Relaxed structures from a DFT study of one Al atom on free-standing monolayer 1H-MoS2 with a 21.8° tilt boundary of pentagons and heptagons, with Mo-Mo bonds

They can include metastable forms and reference structures, such as a clean host or a free molecule. Learned potentials proposed many of the starting structures, and made any amorphous part.

A slab (AlMo40S80, net moment 1 μB), relaxed in r2SCAN+rVV10:
121
Lattice="16.932 0 0 0 20.971 0 0 0 17" pbc="T T F"
S 4.789 9.447 6.276
S 13.243 9.447 6.275
S 4.788 11.521 6.275
S 13.244 11.521 6.275
S 3.634 1.442 6.37
S 12.137 1.44 6.357
S 0.545 2.323 6.388
S 9.022 2.278 6.391
S 6.102 3.313 6.433
S 14.566 3.349 6.42
S 3.003 4.425 6.416
S 11.463 4.421 6.414
S 8.443 5.468 6.393
S 16.912 5.488 6.398
S 5.458 6.499 6.408
S 13.915 6.512 6.406
S 2.38 7.429 6.355
S 10.836 7.426 6.354
S 7.864 8.686 6.417
S 16.328 8.694 6.416
S 1.863 10.484 6.385
S 10.32 10.484 6.385
S 7.865 12.282 6.416
S 16.328 12.275 6.415
S 2.38 13.54 6.354
S 10.837 13.543 6.353
S 5.459 14.47 6.406
S 13.915 14.457 6.405
S 8.444 15.501 6.392
S 16.912 15.481 6.396
S 3.004 16.544 6.414
S 11.463 16.548 6.412
S 14.566 17.621 6.418
S 6.103 17.656 6.431
S 0.545 18.646 6.386
S 9.022 18.691 6.391
S 3.634 19.528 6.369
S 12.137 19.53 6.357
S 6.578 -0.001 6.469
S 15.118 0 6.489
Mo 6.106 8.251 7.948
Mo 14.565 8.261 7.948
Mo 2.986 9.074 7.946
Mo 11.441 9.072 7.946
Mo 0.082 10.485 7.945
Mo 8.543 10.485 7.946
Mo 2.986 11.895 7.945
Mo 11.441 11.896 7.946
Mo 6.106 12.718 7.946
Mo 14.566 12.709 7.947
Mo 0.592 13.746 7.949
Mo 9.054 13.762 7.949
Mo 4.67 -0.001 7.987
Mo 13.178 -0.001 7.969
Mo 1.902 1.191 7.966
Mo 10.429 1.165 7.966
Mo 7.255 1.827 7.967
Mo 15.727 1.891 7.97
Mo 4.272 3.105 7.968
Mo 12.748 3.114 7.963
Mo 1.17 4.116 7.964
Mo 9.629 4.094 7.958
Mo 6.672 5.098 7.957
Mo 15.133 5.121 7.956
Mo 3.618 6.141 7.955
Mo 12.073 6.139 7.952
Mo 0.592 7.223 7.951
Mo 9.053 7.207 7.95
Mo 3.618 14.828 7.953
Mo 12.074 14.83 7.951
Mo 15.133 15.848 7.954
Mo 6.673 15.871 7.955
Mo 1.17 16.853 7.961
Mo 9.629 16.875 7.957
Mo 4.272 17.864 7.967
Mo 12.748 17.855 7.961
Mo 7.255 19.143 7.966
Mo 15.728 19.079 7.968
Mo 1.902 19.778 7.965
Mo 10.429 19.805 7.966
S 6.594 -0.001 9.48
S 15.117 -0.001 9.457
S 9.025 2.288 9.537
S 6.11 3.325 9.495
S 14.562 3.361 9.506
S 3.004 4.444 9.509
S 11.462 4.43 9.502
S 8.445 5.477 9.516
S 16.909 5.503 9.514
S 5.46 6.507 9.498
S 13.914 6.52 9.497
S 2.379 7.438 9.545
S 10.836 7.432 9.545
S 7.864 8.691 9.478
S 16.327 8.7 9.478
S 1.862 10.485 9.505
S 10.32 10.485 9.506
S 7.864 12.279 9.477
S 16.327 12.27 9.477
S 2.379 13.531 9.543
S 10.837 13.537 9.544
S 13.914 14.45 9.496
S 5.46 14.462 9.496
S 8.445 15.492 9.514
S 16.909 15.466 9.512
S 3.004 16.525 9.507
S 11.462 16.539 9.5
S 6.11 17.643 9.493
S 14.562 17.608 9.504
S 9.025 18.681 9.536
S 12.134 1.444 9.576
S 3.638 1.459 9.584
S 0.537 2.332 9.561
S 4.787 9.448 9.617
S 13.242 9.448 9.618
S 4.788 11.521 9.616
S 13.243 11.521 9.616
S 0.538 18.636 9.559
S 3.637 19.509 9.583
S 12.134 19.524 9.575
Al 1.495 20.965 10.725

A slab (AlMo40S80, net moment 1 μB), relaxed in r2SCAN+rVV10:
121
Lattice="16.932 0 0 0 20.971 0 0 0 17" pbc="T T F"
S 4.824 9.437 6.629
S 13.269 9.449 6.606
S 4.823 11.535 6.63
S 13.269 11.523 6.607
S 3.577 1.428 6.748
S 12.139 1.434 6.713
S 9.011 2.269 6.731
S 8.441 5.461 6.724
S 5.454 6.452 6.72
S 13.927 6.51 6.748
S 2.391 7.425 6.687
S 10.845 7.423 6.683
S 16.351 8.695 6.75
S 1.893 10.486 6.708
S 10.361 10.486 6.693
S 2.391 13.547 6.689
S 10.844 13.548 6.685
S 5.454 14.519 6.722
S 13.927 14.461 6.75
S 8.441 15.51 6.726
S 9.011 18.701 6.732
S 3.577 19.542 6.749
S 12.139 19.536 6.714
S 6.537 -0.001 6.816
S 0.537 2.327 6.78
S 6.086 3.286 6.769
S 14.572 3.346 6.788
S 2.991 4.417 6.761
S 11.466 4.415 6.757
S 16.92 5.484 6.75
S 7.873 8.704 6.754
S 7.873 12.267 6.755
S 16.351 12.276 6.751
S 16.92 15.486 6.752
S 2.991 16.554 6.762
S 11.465 16.555 6.759
S 14.571 17.624 6.789
S 6.086 17.684 6.771
S 0.537 18.643 6.781
S 15.131 -0.001 6.905
Mo 13.16 0 8.333
Mo 10.416 1.166 8.311
Mo 7.24 1.815 8.309
Mo 4.259 3.096 8.318
Mo 12.745 3.112 8.317
Mo 1.173 4.124 8.328
Mo 9.625 4.088 8.292
Mo 6.666 5.074 8.284
Mo 15.135 5.128 8.312
Mo 3.624 6.129 8.289
Mo 12.079 6.141 8.288
Mo 0.607 7.228 8.29
Mo 9.057 7.205 8.273
Mo 6.081 8.187 8.268
Mo 14.585 8.264 8.282
Mo 3.007 9.071 8.272
Mo 11.459 9.075 8.272
Mo 0.112 10.485 8.275
Mo 8.615 10.485 8.266
Mo 3.007 11.899 8.273
Mo 11.459 11.896 8.273
Mo 14.585 12.706 8.283
Mo 6.081 12.784 8.269
Mo 0.607 13.742 8.291
Mo 9.056 13.766 8.275
Mo 3.624 14.842 8.291
Mo 12.079 14.83 8.29
Mo 15.135 15.843 8.314
Mo 6.666 15.897 8.287
Mo 1.172 16.847 8.329
Mo 9.625 16.882 8.295
Mo 4.259 17.875 8.32
Mo 12.745 17.859 8.319
Mo 7.24 19.156 8.31
Mo 10.416 19.805 8.312
Mo 4.638 0 8.354
Mo 1.872 1.212 8.382
Mo 15.722 1.923 8.364
Mo 15.722 19.047 8.365
Mo 1.872 19.759 8.382
S 6.577 0 9.83
S 6.106 3.315 9.835
S 11.45 4.439 9.84
S 8.44 5.48 9.839
S 5.465 6.471 9.838
S 13.915 6.535 9.838
S 7.871 8.711 9.781
S 16.348 8.711 9.811
S 1.896 10.485 9.835
S 10.354 10.485 9.844
S 7.871 12.258 9.782
S 16.348 12.259 9.812
S 13.915 14.435 9.84
S 5.464 14.499 9.84
S 8.44 15.49 9.842
S 11.45 16.531 9.842
S 6.106 17.656 9.837
S 15.081 0 9.932
S 12.109 1.45 9.929
S 3.638 1.478 9.949
S 9.012 2.29 9.874
S 14.539 3.391 9.877
S 3.017 4.454 9.86
S 16.913 5.531 9.865
S 2.399 7.445 9.877
S 10.835 7.437 9.87
S 4.827 9.438 9.908
S 13.26 9.449 9.947
S 4.827 11.533 9.909
S 13.26 11.521 9.947
S 2.398 13.525 9.879
S 10.834 13.533 9.871
S 16.913 15.44 9.867
S 3.016 16.517 9.862
S 14.539 17.58 9.878
S 9.012 18.682 9.876
S 12.109 19.522 9.93
S 0.52 2.406 9.999
S 0.52 18.565 10
S 3.638 19.494 9.95
Al 0.432 0 10.394

A slab (AlMo40S80, net moment 1 μB), relaxed in r2SCAN+rVV10:
121
Lattice="16.932 0 0 0 20.971 0 0 0 17" pbc="T T F"
S 10.849 7.428 6.844
S 4.823 9.435 6.795
S 13.273 9.449 6.776
S 4.826 11.532 6.795
S 13.274 11.522 6.776
S 10.851 13.544 6.844
S 6.539 -0.001 6.937
S 3.569 1.44 6.872
S 12.172 1.435 6.869
S 9.022 2.275 6.863
S 0.524 2.382 6.942
S 6.091 3.293 6.901
S 2.983 4.431 6.924
S 11.477 4.422 6.914
S 8.447 5.468 6.872
S 16.923 5.502 6.937
S 5.452 6.458 6.876
S 13.931 6.529 6.918
S 2.39 7.431 6.862
S 7.875 8.708 6.913
S 16.355 8.702 6.93
S 1.897 10.486 6.885
S 10.365 10.486 6.856
S 7.877 12.266 6.912
S 16.356 12.269 6.93
S 2.391 13.539 6.863
S 13.933 14.443 6.919
S 5.454 14.511 6.878
S 8.448 15.505 6.872
S 16.925 15.468 6.939
S 2.985 16.539 6.925
S 11.478 16.55 6.915
S 6.092 17.677 6.903
S 0.525 18.589 6.945
S 9.023 18.697 6.864
S 3.568 19.53 6.874
S 12.172 19.536 6.87
S 14.578 3.381 6.951
S 14.58 17.59 6.952
S 15.189 0 7.163
Mo 10.421 1.167 8.443
Mo 7.244 1.814 8.435
Mo 9.628 4.088 8.437
Mo 6.671 5.073 8.429
Mo 9.059 7.206 8.429
Mo 6.086 8.186 8.429
Mo 3.014 9.073 8.446
Mo 11.459 9.076 8.438
Mo 8.618 10.488 8.426
Mo 3.016 11.897 8.447
Mo 11.46 11.895 8.438
Mo 6.088 12.782 8.43
Mo 9.061 13.767 8.429
Mo 6.672 15.898 8.43
Mo 9.629 16.883 8.438
Mo 7.244 19.157 8.436
Mo 10.422 19.804 8.444
Mo 4.634 0 8.469
Mo 13.162 0 8.507
Mo 1.863 1.245 8.511
Mo 4.269 3.097 8.452
Mo 12.756 3.121 8.479
Mo 1.175 4.135 8.51
Mo 15.128 5.153 8.492
Mo 3.63 6.132 8.454
Mo 12.079 6.148 8.451
Mo 0.612 7.24 8.473
Mo 14.586 8.276 8.458
Mo 0.119 10.486 8.456
Mo 14.587 12.695 8.459
Mo 0.613 13.731 8.474
Mo 3.631 14.838 8.455
Mo 12.081 14.824 8.452
Mo 15.13 15.818 8.494
Mo 1.177 16.836 8.511
Mo 4.27 17.873 8.454
Mo 12.757 17.85 8.48
Mo 1.864 19.726 8.513
Mo 15.717 2.002 8.557
Mo 15.718 18.969 8.558
Al 0.17 0.001 9.903
S 7.876 8.71 9.94
S 7.878 12.263 9.941
S 6.571 0 9.95
S 9.011 2.282 10.005
S 6.114 3.306 9.97
S 3.038 4.449 10.019
S 11.445 4.441 9.995
S 8.442 5.474 9.987
S 16.915 5.544 10.047
S 5.477 6.465 9.995
S 13.904 6.554 10.014
S 10.829 7.437 10.032
S 16.348 8.719 9.993
S 1.908 10.485 10.013
S 10.352 10.486 10.009
S 16.349 12.252 9.994
S 10.831 13.534 10.033
S 13.905 14.417 10.015
S 5.478 14.504 9.995
S 16.916 15.426 10.048
S 8.443 15.497 9.989
S 3.039 16.521 10.021
S 11.446 16.531 9.996
S 6.115 17.664 9.972
S 9.011 18.689 10.007
S 3.644 1.477 10.067
S 12.092 1.456 10.079
S 14.523 3.435 10.069
S 2.412 7.445 10.053
S 4.84 9.436 10.076
S 13.253 9.45 10.122
S 4.842 11.532 10.075
S 13.254 11.521 10.123
S 2.413 13.524 10.054
S 14.524 17.536 10.07
S 3.646 19.494 10.068
S 12.093 19.515 10.08
S 14.963 0 10.224
S 0.54 2.423 10.197
S 0.542 18.548 10.198

A slab (AlMo40S80, net moment 1 μB), relaxed in r2SCAN+rVV10:
121
Lattice="16.932 0 0 0 20.971 0 0 0 17" pbc="T T F"
S 14.96 0.001 6.782
S 0.538 2.424 6.813
S 0.538 18.548 6.808
S 3.639 1.477 6.942
S 12.09 1.455 6.93
S 14.52 3.433 6.937
S 2.41 7.443 6.945
S 4.839 9.436 6.919
S 13.252 9.449 6.872
S 4.839 11.532 6.917
S 13.252 11.52 6.87
S 2.41 13.527 6.941
S 16.913 15.428 6.95
S 14.521 17.539 6.933
S 3.641 19.496 6.939
S 12.09 19.517 6.928
S 9.008 2.277 7.001
S 6.111 3.303 7.035
S 3.036 4.447 6.985
S 11.443 4.437 7.009
S 8.44 5.47 7.013
S 16.913 5.543 6.955
S 5.474 6.463 7.004
S 13.902 6.552 6.985
S 10.828 7.433 6.965
S 16.347 8.718 7.003
S 1.906 10.485 6.98
S 10.35 10.484 6.982
S 16.347 12.252 7
S 10.829 13.536 6.96
S 13.903 14.418 6.98
S 5.475 14.507 6.999
S 8.44 15.5 7.008
S 3.036 16.524 6.98
S 11.443 16.534 7.004
S 6.112 17.668 7.03
S 9.008 18.694 6.998
Al 0.165 0.001 7.108
S 6.566 0.001 7.057
S 7.875 8.707 7.054
S 7.875 12.262 7.051
Mo 15.715 18.968 8.448
Mo 4.629 0 8.539
Mo 13.161 0 8.501
Mo 1.86 1.245 8.498
Mo 15.715 2.003 8.451
Mo 12.754 3.121 8.528
Mo 1.174 4.137 8.495
Mo 15.127 5.154 8.51
Mo 3.628 6.133 8.546
Mo 12.077 6.147 8.549
Mo 0.61 7.241 8.526
Mo 14.584 8.276 8.538
Mo 3.013 9.073 8.548
Mo 0.117 10.486 8.538
Mo 3.013 11.898 8.546
Mo 14.584 12.694 8.535
Mo 0.61 13.73 8.522
Mo 3.629 14.838 8.541
Mo 12.078 14.823 8.544
Mo 15.127 15.817 8.505
Mo 1.174 16.834 8.49
Mo 12.754 17.85 8.523
Mo 4.267 17.874 8.55
Mo 1.861 19.724 8.495
Mo 10.419 1.167 8.567
Mo 7.241 1.813 8.572
Mo 4.266 3.097 8.554
Mo 9.625 4.087 8.567
Mo 6.669 5.073 8.572
Mo 9.057 7.205 8.568
Mo 6.085 8.187 8.566
Mo 11.457 9.076 8.556
Mo 8.616 10.486 8.566
Mo 11.457 11.895 8.553
Mo 6.085 12.783 8.562
Mo 9.058 13.766 8.564
Mo 6.669 15.898 8.567
Mo 9.626 16.883 8.562
Mo 7.241 19.157 8.569
Mo 10.419 19.804 8.564
S 15.188 -0.002 9.844
S 6.535 -0.001 10.069
S 3.565 1.44 10.136
S 12.17 1.435 10.14
S 9.019 2.276 10.144
S 0.522 2.387 10.065
S 6.089 3.295 10.104
S 14.577 3.384 10.055
S 2.982 4.434 10.081
S 11.474 4.424 10.09
S 8.445 5.47 10.129
S 16.921 5.508 10.065
S 5.452 6.462 10.123
S 13.929 6.531 10.081
S 2.389 7.436 10.136
S 7.873 8.709 10.082
S 16.353 8.706 10.066
S 1.895 10.487 10.108
S 10.362 10.486 10.136
S 7.874 12.264 10.079
S 16.353 12.267 10.064
S 2.388 13.537 10.132
S 10.847 13.542 10.149
S 13.929 14.44 10.077
S 5.452 14.51 10.118
S 8.445 15.501 10.124
S 16.921 15.464 10.06
S 2.982 16.536 10.075
S 11.475 16.546 10.085
S 14.577 17.586 10.051
S 6.09 17.674 10.1
S 0.522 18.583 10.061
S 9.02 18.693 10.141
S 3.566 19.528 10.134
S 12.17 19.533 10.137
S 10.846 7.43 10.153
S 4.822 9.438 10.199
S 13.269 9.45 10.218
S 4.822 11.534 10.198
S 13.27 11.522 10.216

A slab (AlMo40S80, net moment 1 μB), relaxed in r2SCAN+rVV10:
121
Lattice="16.932 0 0 0 20.971 0 0 0 17" pbc="T T F"
S 13.268 9.449 6.025
S 13.268 11.523 6.032
S 3.617 1.442 6.099
S 12.144 1.436 6.1
S 0.539 2.324 6.115
S 9.027 2.277 6.124
S 2.998 4.416 6.147
S 8.444 5.468 6.135
S 16.917 5.49 6.14
S 5.457 6.456 6.133
S 2.395 7.427 6.098
S 10.842 7.43 6.1
S 4.823 9.438 6.054
S 1.892 10.486 6.132
S 10.358 10.489 6.118
S 4.819 11.536 6.057
S 2.388 13.547 6.11
S 10.841 13.548 6.109
S 5.446 14.518 6.141
S 8.435 15.505 6.142
S 9.015 18.695 6.129
S 3.598 19.535 6.113
S 12.135 19.525 6.108
S 6.569 0 6.189
S 6.104 3.292 6.163
S 14.572 3.359 6.162
S 11.467 4.425 6.155
S 13.924 6.521 6.15
S 7.872 8.707 6.177
S 16.353 8.697 6.168
S 7.868 12.266 6.181
S 16.353 12.278 6.177
S 13.927 14.456 6.169
S 16.914 15.488 6.165
S 2.983 16.557 6.167
S 11.459 16.551 6.171
S 14.564 17.617 6.2
S 6.088 17.679 6.17
S 0.533 18.65 6.155
S 15.13 20.963 6.262
Mo 4.662 0.004 7.706
Mo 1.881 1.175 7.705
Mo 10.425 1.167 7.702
Mo 7.256 1.812 7.697
Mo 15.742 1.917 7.709
Mo 4.271 3.088 7.696
Mo 12.754 3.114 7.703
Mo 1.165 4.1 7.699
Mo 9.631 4.089 7.695
Mo 6.668 5.071 7.692
Mo 15.137 5.129 7.701
Mo 3.622 6.119 7.693
Mo 12.082 6.142 7.695
Mo 0.612 7.216 7.696
Mo 9.057 7.204 7.691
Mo 6.081 8.184 7.69
Mo 14.587 8.261 7.696
Mo 3.005 9.068 7.693
Mo 11.458 9.076 7.693
Mo 0.114 10.485 7.699
Mo 8.613 10.485 7.692
Mo 3.002 11.901 7.699
Mo 11.459 11.898 7.698
Mo 14.586 12.705 7.707
Mo 6.075 12.789 7.695
Mo 0.609 13.751 7.713
Mo 9.052 13.767 7.697
Mo 12.078 14.833 7.709
Mo 3.616 14.851 7.707
Mo 15.14 15.839 7.724
Mo 6.658 15.901 7.699
Mo 1.157 16.868 7.727
Mo 9.618 16.884 7.704
Mo 4.257 17.886 7.709
Mo 12.732 17.865 7.727
Mo 15.733 19.066 7.746
Mo 7.244 19.16 7.7
Mo 1.877 19.818 7.73
Mo 10.413 19.807 7.707
Mo 13.164 20.962 7.719
S 6.577 0.004 9.211
S 15.113 0.004 9.207
S 6.105 3.297 9.227
S 14.565 3.372 9.247
S 3.003 4.422 9.244
S 11.463 4.432 9.239
S 8.442 5.471 9.25
S 5.458 6.458 9.25
S 13.921 6.525 9.243
S 7.871 8.706 9.204
S 16.353 8.695 9.225
S 7.867 12.261 9.207
S 16.352 12.263 9.235
S 6.096 17.676 9.234
S 3.621 1.451 9.304
S 12.128 1.453 9.316
S 0.549 2.338 9.296
S 9.022 2.284 9.271
S 16.92 5.495 9.256
S 2.398 7.427 9.289
S 10.839 7.431 9.285
S 4.825 9.434 9.33
S 1.895 10.48 9.261
S 10.354 10.485 9.269
S 4.824 11.531 9.332
S 2.398 13.535 9.302
S 10.833 13.538 9.293
S 13.915 14.437 9.258
S 5.455 14.512 9.259
S 8.431 15.498 9.257
S 16.919 15.461 9.284
S 3.005 16.547 9.263
S 11.44 16.538 9.254
S 14.532 17.594 9.289
S 0.562 18.653 9.345
S 9.007 18.692 9.276
S 3.629 19.536 9.314
S 12.103 19.536 9.334
S 13.263 9.442 9.368
S 13.262 11.514 9.369
Al 15.603 19.242 10.975
